Relaxed crystal structures

HgUO4 (Cmmm), relaxed in r2SCAN+rVV10:
{"group": "Cmmm", "cell": {"a": 6.677, "b": 7.367, "c": 3.686}, "sites": [["Hg", "2a", 0, 0, 0], ["U", "2c", 0.5, 0, 0.5], ["O", "4g", 0.3068, 0, 0], ["O", "4j", 0, 0.2487, 0.5]]}

AlTaO4 (Cmmm), relaxed in r2SCAN+rVV10:
{"group": "Cmmm", "cell": {"a": 6.473, "b": 6.368, "c": 2.985}, "sites": [["Al", "2a", 0, 0, 0], ["Ta", "2c", 0.5, 0, 0.5], ["O", "4g", 0.2981, 0, 0], ["O", "4j", 0, 0.1917, 0.5]]}

HfSiO4 (I41/amd), relaxed in LDA:
{"group": "I4_1/amd", "origin": 2, "cell": {"a": 6.523, "c": 5.922}, "sites": [["Hf", "4a", 0, 0.75, 0.125], ["Si", "4b", 0, 0.25, 0.375], ["O", "16h", 0, 0.065, 0.1931]]}

HfSiO4 (I41/a), relaxed in LDA:
{"group": "I4_1/a", "origin": 1, "cell": {"a": 4.684, "c": 10.3}, "sites": [["Si", "4a", 0, 0, 0], ["Hf", "4b", 0, 0, 0.5], ["O", "16f", 0.2609, 0.1593, 0.0788]]}
